Relaxed structures: Pm-3m Ba3SnO(110) on Fd-3m MgAl2O4(110)

1 cell of Ba3SnO(110) on 1 of MgAl2O4(110), with [001] along [1-10]; the film is strained by +4.8% and +4.8% in the plane and −2.4% along its normal. The learned potential PET-MAD placed the film on the substrate, for up to three pairs of terminations. DFT then relaxed up to 6 Å on each side of the interface, with the rest of the substrate held and the rest of the film rigid, and the same atoms of each slab alone.

The interface (28 Al, 9 Ba, 14 Mg, 59 O and 3 Sn atoms), relaxed in r2SCAN+rVV10:
113
Lattice="5.7005 0 0 0 8.0617 0 0 0 44.8" pbc="T T F"
O 3.697 4.549 6.731
O 2.929 1.198 6.936
Al 3.006 3.001 7.064
Mg 2.95 5.984 7.93
O 1.476 2.97 7.994
Mg 5.477 4.125 7.983
O 1.402 7.169 8.139
Al 1.571 0.89 8.21
O 4.378 7.204 8.247
Al 4.166 0.88 8.352
O 4.21 2.736 8.395
O 0.067 0.906 9.271
Al 0.059 6.991 9.423
O 2.78 1.151 9.553
Al 2.868 3.035 9.698
O 2.862 4.902 9.678
O 0.004 5.119 9.651
Mg 0.008 1.99 10.935
O 1.563 3.14 10.992
O 4.139 3.13 11.044
Al 1.419 5.048 10.959
Al 4.286 5.063 10.972
O 1.259 6.923 10.963
O 4.456 6.942 10.984
Mg 2.849 7.974 11.038
O 2.85 4.93 12.246
O 0 5.147 12.246
Al 2.85 3.023 12.4
Al 0 7.054 12.4
O 0 0.899 12.553
O 2.85 1.116 12.553
Al 1.425 1.008 13.825
Al 4.275 1.008 13.825
O 1.578 2.915 13.825
O 4.122 2.915 13.825
Mg 0 4.031 13.825
Mg 2.85 6.046 13.825
O 1.272 7.162 13.825
O 4.429 7.162 13.825
O 0 0.899 15.097
O 2.85 1.116 15.097
Al 2.85 3.023 15.25
Al 0 7.054 15.25
O 2.85 4.93 15.403
O 0 5.147 15.403
Mg 2.85 0 16.675
Mg 0 2.015 16.675
O 1.578 3.131 16.675
O 4.122 3.131 16.675
Al 1.425 5.039 16.675
Al 4.275 5.039 16.675
O 1.272 6.946 16.675
O 4.429 6.946 16.675
O 2.85 4.93 17.947
O 0 5.147 17.947
Al 2.85 3.023 18.1
Al 0 7.054 18.1
O 0 0.899 18.253
O 2.85 1.116 18.253
Al 1.425 1.008 19.525
Al 4.275 1.008 19.525
O 1.578 2.915 19.525
O 4.122 2.915 19.525
Mg 0 4.031 19.525
Mg 2.85 6.046 19.525
O 1.272 7.162 19.525
O 4.429 7.162 19.525
O 0 0.899 20.797
O 2.85 1.116 20.797
Al 2.85 3.023 20.95
Al 0 7.054 20.95
O 2.85 4.93 21.104
O 0 5.147 21.104
Mg 2.851 7.981 22.298
Mg 0.004 1.995 22.412
O 1.568 3.132 22.361
O 4.129 3.13 22.351
Al 1.421 5.036 22.385
Al 4.285 5.045 22.383
O 1.259 6.93 22.395
O 4.458 6.943 22.387
O 2.853 4.922 23.638
O 0.012 5.125 23.691
O 2.801 1.108 23.802
Al 2.846 3.035 23.751
Al 0.042 7.009 23.907
O 0.057 0.908 24.073
Al 4.141 0.914 25.037
Al 1.573 0.951 25.131
O 4.178 2.697 25.077
O 1.599 2.947 25.242
O 4.391 7.238 25.161
Mg 5.571 3.974 25.284
Mg 2.927 5.992 25.281
O 1.346 7.185 25.272
O 3.976 4.726 26.341
O 2.874 1.12 26.458
Al 3.005 3.17 26.569
Ba 5.433 6.409 27.51
Ba 2.555 0.488 29.073
Sn 2.272 4.157 29.119
O 5.136 0.049 29.333
Ba 5.296 2.151 30.932
Ba 5.288 6.17 31.005
Sn 2.41 0.114 32.861
Ba 2.411 4.147 32.861
O 5.263 4.147 32.862
Ba 5.266 6.462 34.461
Ba 5.26 2.51 35.045
Ba 2.42 0.154 36.502
Sn 2.406 4.429 36.45
O 5.229 7.79 36.601
Ba 5.252 5.84 38.088

The strained slab of Pm-3m Ba3SnO(110) alone (9 Ba, 3 O and 3 Sn atoms), relaxed in r2SCAN+rVV10:
15
Lattice="5.7005 0 0 0 8.0617 0 0 0 24" pbc="T T F"
Ba 5.467 5.352 6.713
O 5.664 7.388 8.09
Ba 2.367 0.023 8.236
Sn 2.573 4.156 8.474
Ba 5.354 2.277 10.188
Ba 5.301 6.216 10.248
Sn 2.501 0.058 12.071
Ba 2.502 4.09 12.071
O 5.353 4.091 12.071
Ba 5.356 6.405 13.67
Ba 5.351 2.453 14.255
Ba 2.51 0.097 15.712
Sn 2.496 4.372 15.66
O 5.319 7.733 15.811
Ba 5.343 5.783 17.298
